Relaxed surfaces of SiSb4Al4Ge3O24 (Cmm2)

Miller indices refer to the conventional cell with roughly a = 6.3 Å, b = 6.3 Å, c = 17.5 Å. A slab's termination, or an adsorbate's site, needn't be the most stable one. Unless it was free, the lattice is the bulk crystal's, which may come from another functional.

A (100) slab (16 Al, 12 Ge, 96 O, 16 Sb and 4 Si atoms), relaxed in r2SCAN+rVV10:
144
Lattice="6.3032 0 0 0 17.5432 0 0 0 26.3523" pbc="T T F"
O 0 2.906 7.108
O 0 5.795 7.147
O 0 8.714 7.109
O 0 11.751 7.062
O 0 14.635 7.172
O 0 17.478 7.156
Ge 0 4.369 8.161
Al 0 7.263 8.172
Sb 0 10.221 8.237
Ge 0 13.19 8.155
Al 0 16.068 8.243
Sb 0 1.401 8.316
O 1.96 4.267 8.293
O 4.343 4.267 8.293
O 1.954 7.362 8.285
O 4.35 7.362 8.285
O 2.016 10.229 8.339
O 4.287 10.229 8.339
O 1.961 13.124 8.291
O 4.342 13.124 8.291
O 2.042 1.339 8.414
O 4.262 1.339 8.414
O 1.986 16.253 8.36
O 4.317 16.253 8.36
Sb 3.152 5.803 8.535
Sb 3.152 14.665 8.548
Al 3.152 2.828 8.628
Ge 3.152 8.792 8.618
Al 3.152 11.692 8.61
Si 3.152 0.028 8.711
O 0 2.936 9.618
O 0 5.826 9.554
O 0 8.738 9.645
O 0 11.753 9.581
O 0 14.65 9.569
O 0 17.511 9.763
O 3.152 2.93 10.426
O 3.152 8.722 10.407
O 3.152 11.754 10.409
O 3.152 17.489 10.386
O 3.152 5.832 10.451
O 3.152 14.654 10.466
Si 0 0.006 11.507
Al 0 2.872 11.477
Sb 0 5.826 11.494
Ge 0 8.774 11.483
Al 0 11.718 11.456
Sb 0 14.668 11.504
O 1.168 1.378 11.598
O 5.135 1.378 11.598
O 1.269 4.31 11.575
O 5.034 4.31 11.575
O 1.26 7.351 11.584
O 5.043 7.351 11.584
O 1.191 10.246 11.579
O 5.112 10.246 11.579
O 1.267 13.142 11.569
O 5.036 13.142 11.569
O 1.228 16.217 11.598
O 5.075 16.217 11.598
Sb 3.152 1.429 11.722
Ge 3.152 4.371 11.693
Al 3.152 7.294 11.695
Sb 3.152 10.244 11.708
Ge 3.152 13.182 11.69
Al 3.152 16.099 11.705
O 3.152 5.824 12.843
O 3.152 14.637 12.841
O 3.152 2.961 12.924
O 3.152 8.722 12.919
O 3.152 11.776 12.92
O 3.152 17.486 12.964
O 0 2.961 13.429
O 0 8.722 13.434
O 0 11.776 13.433
O 0 17.486 13.388
O 0 5.824 13.509
O 0 14.637 13.511
Sb 0 1.429 14.63
Sb 0 10.244 14.645
Al 0 16.099 14.648
Ge 0 4.371 14.659
Al 0 7.294 14.658
Ge 0 13.182 14.663
Si 3.152 0.006 14.846
O 1.984 1.378 14.754
O 4.32 1.378 14.754
O 1.882 4.31 14.777
O 4.421 4.31 14.777
O 1.892 7.351 14.768
O 4.412 7.351 14.768
O 1.96 10.246 14.773
O 4.343 10.246 14.773
O 1.885 13.142 14.783
O 4.418 13.142 14.783
Sb 3.152 14.668 14.848
O 1.923 16.217 14.754
O 4.38 16.217 14.754
Al 3.152 2.872 14.875
Sb 3.152 5.826 14.858
Ge 3.152 8.774 14.87
Al 3.152 11.718 14.897
O 0 2.93 15.926
O 0 5.832 15.901
O 0 8.722 15.946
O 0 11.754 15.943
O 0 14.654 15.887
O 0 17.489 15.967
O 3.152 17.511 16.589
O 3.152 2.936 16.734
O 3.152 8.738 16.708
O 3.152 5.826 16.799
O 3.152 11.753 16.771
O 3.152 14.65 16.783
Si 0 0.028 17.642
Al 0 2.828 17.724
Ge 0 8.792 17.734
Al 0 11.692 17.742
Sb 0 5.803 17.817
Sb 0 14.665 17.804
O 1.11 1.339 17.938
O 5.193 1.339 17.938
Sb 3.152 1.401 18.037
O 1.135 10.229 18.014
O 5.168 10.229 18.014
O 1.165 16.253 17.992
O 5.138 16.253 17.992
O 1.191 4.267 18.059
O 5.112 4.267 18.059
O 1.198 7.362 18.068
O 5.105 7.362 18.068
Sb 3.152 10.221 18.115
O 1.19 13.124 18.061
O 5.113 13.124 18.061
Al 3.152 16.068 18.11
Ge 3.152 4.369 18.191
Al 3.152 7.263 18.18
Ge 3.152 13.19 18.197
O 3.152 2.906 19.244
O 3.152 5.795 19.206
O 3.152 8.714 19.243
O 3.152 14.635 19.18
O 3.152 17.478 19.197
O 3.152 11.751 19.29

A (010) slab (16 Al, 12 Ge, 96 O, 16 Sb and 4 Si atoms), relaxed in r2SCAN+rVV10:
144
Lattice="6.3022 0 0 0 17.5432 0 0 0 26.2483" pbc="T T F"
O 0 7.334 7.011
O 0 4.292 7.064
O 0 10.219 7.094
O 0 13.15 7.069
O 0 16.236 7.116
O 0 1.326 7.192
Al 0 2.837 8.127
Ge 0 8.782 8.096
Al 0 11.686 8.122
Si 0 0.019 8.187
Sb 0 5.803 8.188
O 1.959 8.696 8.23
O 4.343 8.696 8.23
O 1.953 11.782 8.239
O 4.35 11.782 8.239
Sb 0 14.654 8.204
O 1.951 2.962 8.261
O 4.351 2.962 8.261
O 2.015 5.814 8.291
O 4.287 5.814 8.291
O 2.015 14.634 8.32
O 4.288 14.634 8.32
O 1.925 17.466 8.265
O 4.378 17.466 8.265
Sb 3.151 1.416 8.52
Sb 3.151 10.227 8.486
Ge 3.151 4.385 8.58
Al 3.151 7.27 8.561
Ge 3.151 13.202 8.585
Al 3.151 16.079 8.597
O 0 1.368 9.512
O 0 7.335 9.529
O 0 10.243 9.5
O 0 16.205 9.541
O 0 4.321 9.599
O 0 13.158 9.603
O 3.151 1.38 10.444
O 3.151 4.303 10.366
O 3.151 7.339 10.359
O 3.151 10.244 10.401
O 3.151 13.139 10.371
O 3.151 16.208 10.401
Ge 0 4.359 11.434
Al 0 7.296 11.401
Sb 0 10.238 11.441
Ge 0 13.181 11.437
Al 0 16.113 11.423
Sb 0 1.413 11.466
O 1.258 2.935 11.542
O 5.044 2.935 11.542
O 1.192 5.83 11.531
O 5.111 5.83 11.531
O 1.268 8.721 11.513
O 5.034 8.721 11.513
O 1.261 11.76 11.537
O 5.042 11.76 11.537
O 1.19 14.654 11.543
O 5.113 14.654 11.543
O 1.324 17.491 11.534
O 4.978 17.491 11.534
Si 3.151 0.006 11.633
Ge 3.151 8.772 11.639
Al 3.151 11.705 11.648
Al 3.151 2.864 11.654
Sb 3.151 5.828 11.661
Sb 3.151 14.669 11.669
O 3.151 1.358 12.757
O 3.151 10.227 12.792
O 3.151 16.238 12.829
O 3.151 4.303 12.87
O 3.151 7.364 12.869
O 3.151 13.136 12.869
O 0 4.303 13.379
O 0 7.364 13.379
O 0 13.136 13.379
O 0 16.238 13.419
O 0 1.358 13.491
O 0 10.227 13.457
Si 0 0.006 14.616
Al 0 2.864 14.594
Sb 0 5.828 14.587
Ge 0 8.772 14.609
Al 0 11.705 14.6
Sb 0 14.669 14.579
O 1.893 2.935 14.706
O 4.409 2.935 14.706
O 1.959 5.83 14.717
O 4.343 5.83 14.717
O 1.883 8.721 14.736
O 4.419 8.721 14.736
O 1.89 11.76 14.711
O 4.412 11.76 14.711
O 1.962 14.654 14.705
O 4.341 14.654 14.705
O 1.827 17.491 14.714
O 4.475 17.491 14.714
Sb 3.151 1.413 14.783
Ge 3.151 4.359 14.815
Al 3.151 7.296 14.847
Sb 3.151 10.238 14.808
Ge 3.151 13.181 14.811
Al 3.151 16.113 14.826
O 0 1.38 15.805
O 0 10.244 15.848
O 0 16.208 15.848
O 0 4.303 15.882
O 0 7.339 15.889
O 0 13.139 15.878
O 3.151 4.321 16.649
O 3.151 13.158 16.645
O 3.151 1.368 16.736
O 3.151 7.335 16.719
O 3.151 10.243 16.748
O 3.151 16.205 16.708
Sb 0 1.416 17.728
Ge 0 4.385 17.668
Al 0 7.27 17.687
Ge 0 13.202 17.664
Al 0 16.079 17.652
Sb 0 10.227 17.763
O 1.136 14.634 17.928
O 5.166 14.634 17.928
O 1.2 2.962 17.987
O 5.102 2.962 17.987
O 1.136 5.814 17.957
O 5.166 5.814 17.957
O 1.192 8.696 18.018
O 5.11 8.696 18.018
O 1.199 11.782 18.009
O 5.104 11.782 18.009
Sb 3.151 14.654 18.044
O 1.226 17.466 17.983
O 5.076 17.466 17.983
Si 3.151 0.019 18.062
Al 3.151 2.837 18.121
Sb 3.151 5.803 18.061
Al 3.151 11.686 18.126
Ge 3.151 8.782 18.152
O 3.151 1.326 19.056
O 3.151 16.236 19.133
O 3.151 4.292 19.184
O 3.151 7.334 19.237
O 3.151 10.219 19.155
O 3.151 13.15 19.179

A (110) slab (12 Al, 9 Ge, 72 O, 12 Sb and 3 Si atoms), relaxed in r2SCAN+rVV10 with the first 40 atoms held:
108
Lattice="4.4567 0 0 0 17.5432 0 0 0 27.2364" pbc="T T F"
O 0.926 17.489 11.183
O 3.117 4.297 11.597
O 3.112 7.343 11.602
O 3.064 10.236 11.65
O 3.116 13.147 11.597
O 3.088 16.222 11.625
O 3.045 1.361 11.668
Si 2.228 0.006 12.485
Al 2.228 2.857 12.485
Sb 2.228 5.813 12.485
Ge 2.228 8.768 12.485
Al 2.228 11.714 12.485
Sb 2.228 14.668 12.485
O 1.411 1.361 13.303
O 1.392 10.236 13.321
O 1.368 16.222 13.345
O 1.339 4.297 13.374
O 1.344 7.343 13.369
O 1.34 13.147 13.373
O 3.573 2.93 13.831
O 3.567 8.721 13.825
O 3.572 11.764 13.83
O 3.53 17.489 13.788
O 3.621 5.816 13.878
O 3.622 14.65 13.88
Sb 4.456 1.407 14.714
Ge 4.456 4.353 14.714
Al 4.456 7.29 14.714
Sb 4.456 10.236 14.714
Ge 4.456 13.184 14.714
Al 4.456 16.11 14.714
O 0.835 5.816 15.549
O 0.833 14.65 15.548
O 0.882 2.93 15.596
O 0.888 8.721 15.603
O 0.883 11.764 15.598
O 0.925 17.489 15.64
O 3.116 4.297 16.053
O 3.111 7.343 16.058
O 3.116 13.147 16.054
O 2.812 4.279 7.001
O 2.904 7.346 6.99
O 2.809 13.154 7.003
O 2.898 10.212 7.069
O 2.877 16.264 7.099
O 2.891 1.304 7.184
Al 2.347 2.803 8
Sb 2.252 5.804 7.993
Ge 2.376 8.805 7.979
Al 2.332 11.671 7.988
Sb 2.253 14.671 8.013
Si 2.387 0.041 8.103
O 1.31 1.358 8.817
O 1.199 4.304 8.832
O 1.218 7.344 8.773
O 1.28 10.239 8.778
O 1.197 13.157 8.833
O 1.251 16.223 8.823
O 3.524 2.932 9.406
O 3.557 5.827 9.433
O 3.522 8.705 9.4
O 3.516 11.764 9.391
O 3.496 17.475 9.399
O 3.563 14.659 9.45
Ge 4.446 4.364 10.246
Al 4.455 7.288 10.238
Sb 0.004 10.238 10.245
Ge 4.444 13.185 10.246
Sb 0.01 1.422 10.272
Al 0.004 16.101 10.267
O 0.883 2.949 11.142
O 0.841 5.825 11.069
O 0.897 8.713 11.124
O 0.882 11.769 11.13
O 0.835 14.647 11.084
O 3.043 1.369 16.131
O 3.071 10.239 16.127
O 3.082 16.228 16.083
Si 2.212 0.009 16.94
Al 2.226 2.862 16.937
Sb 2.235 5.818 16.946
Ge 2.219 8.769 16.949
Al 2.232 11.709 16.949
Sb 2.232 14.669 16.942
O 1.351 1.375 17.726
O 1.294 4.289 17.781
O 1.293 7.345 17.802
O 1.337 10.242 17.761
O 1.303 13.122 17.781
O 1.311 16.218 17.774
O 3.385 17.504 18.275
O 3.444 2.952 18.381
O 3.511 5.82 18.414
O 3.43 8.724 18.364
O 3.457 11.762 18.414
O 3.517 14.637 18.393
Sb 0.002 1.42 19.137
Ge 0.156 4.401 19.204
Al 0.108 7.244 19.203
Sb 0.03 10.221 19.197
Ge 0.16 13.199 19.201
Al 0.092 16.037 19.157
O 0.683 5.797 20.12
O 0.69 14.605 20.092
O 0.673 2.939 20.163
O 0.58 8.708 20.204
O 0.688 11.753 20.199
O 0.501 17.473 20.19

A (100) slab (24 Al, 18 Ge, 144 O, 24 Sb and 6 Si atoms), relaxed in r2SCAN+rVV10 with the first 72 atoms held:
216
Lattice="6.3032 0 0 0 17.5432 0 0 0 32.6546" pbc="T T F"
O 0 17.489 13.442
O 0 2.93 13.503
O 0 8.721 13.495
O 0 11.764 13.502
O 0 5.816 13.57
O 0 14.65 13.572
Si 3.152 0.006 14.752
Sb 0 1.407 14.752
O 1.996 1.361 14.752
O 4.308 1.361 14.752
Al 3.152 2.857 14.752
O 1.895 4.297 14.752
O 4.408 4.297 14.752
Ge 0 4.353 14.752
Sb 3.152 5.813 14.752
Al 0 7.29 14.752
O 1.902 7.343 14.752
O 4.401 7.343 14.752
Ge 3.152 8.768 14.752
Sb 0 10.236 14.752
O 1.97 10.236 14.752
O 4.333 10.236 14.752
Al 3.152 11.714 14.752
O 1.896 13.147 14.752
O 4.408 13.147 14.752
Ge 0 13.184 14.752
Sb 3.152 14.668 14.752
Al 0 16.11 14.752
O 1.935 16.222 14.752
O 4.368 16.222 14.752
O 0 5.816 15.933
O 0 14.65 15.931
O 0 2.93 16
O 0 8.721 16.009
O 0 11.764 16.002
O 0 17.489 16.061
O 3.152 8.721 16.646
O 3.152 17.489 16.593
O 3.152 2.93 16.655
O 3.152 5.816 16.721
O 3.152 11.764 16.653
O 3.152 14.65 16.724
Si 0 0.006 17.903
O 1.156 1.361 17.903
Sb 3.152 1.407 17.903
O 5.147 1.361 17.903
Al 0 2.857 17.903
O 1.257 4.297 17.903
O 5.046 4.297 17.903
Ge 3.152 4.353 17.903
Sb 0 5.813 17.903
O 1.25 7.343 17.903
Al 3.152 7.29 17.903
O 5.054 7.343 17.903
Ge 0 8.768 17.903
O 1.182 10.236 17.903
Sb 3.152 10.236 17.903
O 5.122 10.236 17.903
Al 0 11.714 17.903
O 1.256 13.147 17.903
O 5.047 13.147 17.903
Ge 3.152 13.184 17.903
Sb 0 14.668 17.903
Al 3.152 16.11 17.903
O 1.216 16.222 17.903
O 5.087 16.222 17.903
O 3.152 5.816 19.085
O 3.152 14.65 19.082
O 3.152 2.93 19.151
O 3.152 8.721 19.16
O 3.152 11.764 19.153
O 3.152 17.489 19.212
O 0 2.899 7.14
O 0 8.707 7.145
O 0 11.743 7.098
O 0 5.787 7.187
O 0 14.63 7.212
O 0 17.47 7.186
Ge 0 4.359 8.201
Al 0 7.256 8.212
Ge 0 13.183 8.193
Sb 0 1.392 8.347
O 1.961 4.255 8.285
O 4.342 4.255 8.285
O 1.954 7.355 8.274
O 4.349 7.355 8.274
Sb 0 10.214 8.275
O 2.017 10.222 8.332
O 4.286 10.222 8.332
O 1.962 13.116 8.282
O 4.341 13.116 8.282
Al 0 16.064 8.282
O 2.043 1.33 8.409
O 4.26 1.33 8.409
O 1.987 16.248 8.353
O 4.316 16.248 8.353
Sb 3.152 5.794 8.503
Sb 3.152 14.658 8.518
Al 3.152 2.818 8.603
Ge 3.152 8.784 8.591
Al 3.152 11.686 8.581
Si 3.152 0.02 8.694
O 0 5.815 9.599
O 0 11.748 9.617
O 0 14.644 9.615
O 0 2.927 9.653
O 0 8.733 9.684
O 0 17.504 9.794
O 3.152 2.923 10.401
O 3.152 5.821 10.419
O 3.152 8.711 10.381
O 3.152 11.752 10.38
O 3.152 14.648 10.436
O 3.152 17.478 10.371
Al 0 2.861 11.539
Ge 0 8.766 11.543
Al 0 11.712 11.519
Si 0 0.001 11.559
O 1.172 1.371 11.617
O 5.131 1.371 11.617
O 1.272 4.297 11.6
O 5.032 4.297 11.6
Ge 3.152 4.359 11.645
Sb 0 5.817 11.554
O 1.263 7.344 11.605
Al 3.152 7.286 11.646
O 5.04 7.344 11.605
O 1.195 10.241 11.598
O 5.108 10.241 11.598
O 1.269 13.136 11.594
O 5.034 13.136 11.594
Ge 3.152 13.178 11.643
Sb 0 14.666 11.563
O 1.231 16.216 11.621
O 5.072 16.216 11.621
Sb 3.152 1.42 11.691
Sb 3.152 10.238 11.663
Al 3.152 16.096 11.667
O 3.152 5.818 12.785
O 3.152 14.64 12.788
O 3.152 2.949 12.883
O 3.152 8.712 12.871
O 3.152 11.769 12.873
O 3.152 17.48 12.939
O 0 17.48 19.715
O 0 2.949 19.772
O 0 8.712 19.784
O 0 11.769 19.782
O 0 5.818 19.87
O 0 14.64 19.867
Sb 0 1.42 20.964
O 1.98 1.371 21.038
O 4.323 1.371 21.038
Ge 0 4.359 21.01
Al 0 7.286 21.009
O 1.889 7.344 21.049
O 4.414 7.344 21.049
Sb 0 10.238 20.992
Ge 0 13.178 21.012
Al 0 16.096 20.988
O 1.92 16.216 21.034
O 4.383 16.216 21.034
Si 3.152 0.001 21.096
Al 3.152 2.861 21.115
O 1.88 4.297 21.055
O 4.423 4.297 21.055
Sb 3.152 5.817 21.1
Ge 3.152 8.766 21.111
O 1.957 10.241 21.056
O 4.346 10.241 21.056
Al 3.152 11.712 21.136
O 1.882 13.136 21.061
O 4.421 13.136 21.061
Sb 3.152 14.666 21.092
O 0 5.821 22.235
O 0 14.648 22.219
O 0 2.923 22.253
O 0 8.711 22.274
O 0 11.752 22.274
O 0 17.478 22.284
O 3.152 17.504 22.861
O 3.152 2.927 23.002
O 3.152 8.733 22.97
O 3.152 11.748 23.037
O 3.152 14.644 23.04
O 3.152 5.815 23.055
Si 0 0.02 23.96
Al 0 2.818 24.052
Ge 0 8.784 24.063
Al 0 11.686 24.074
Sb 0 14.658 24.136
O 1.109 1.33 24.245
O 5.194 1.33 24.245
Sb 0 5.794 24.151
Sb 3.152 1.392 24.308
O 1.134 10.222 24.323
O 5.169 10.222 24.323
O 1.165 16.248 24.301
O 5.139 16.248 24.301
O 1.19 4.255 24.37
O 5.113 4.255 24.37
Al 3.152 7.256 24.442
O 1.198 7.355 24.381
O 5.105 7.355 24.381
Sb 3.152 10.214 24.38
O 1.189 13.116 24.373
O 5.114 13.116 24.373
Al 3.152 16.064 24.373
Ge 3.152 4.359 24.454
Ge 3.152 13.183 24.461
O 3.152 14.63 25.442
O 3.152 2.899 25.514
O 3.152 5.787 25.468
O 3.152 8.707 25.509
O 3.152 17.47 25.469
O 3.152 11.743 25.557
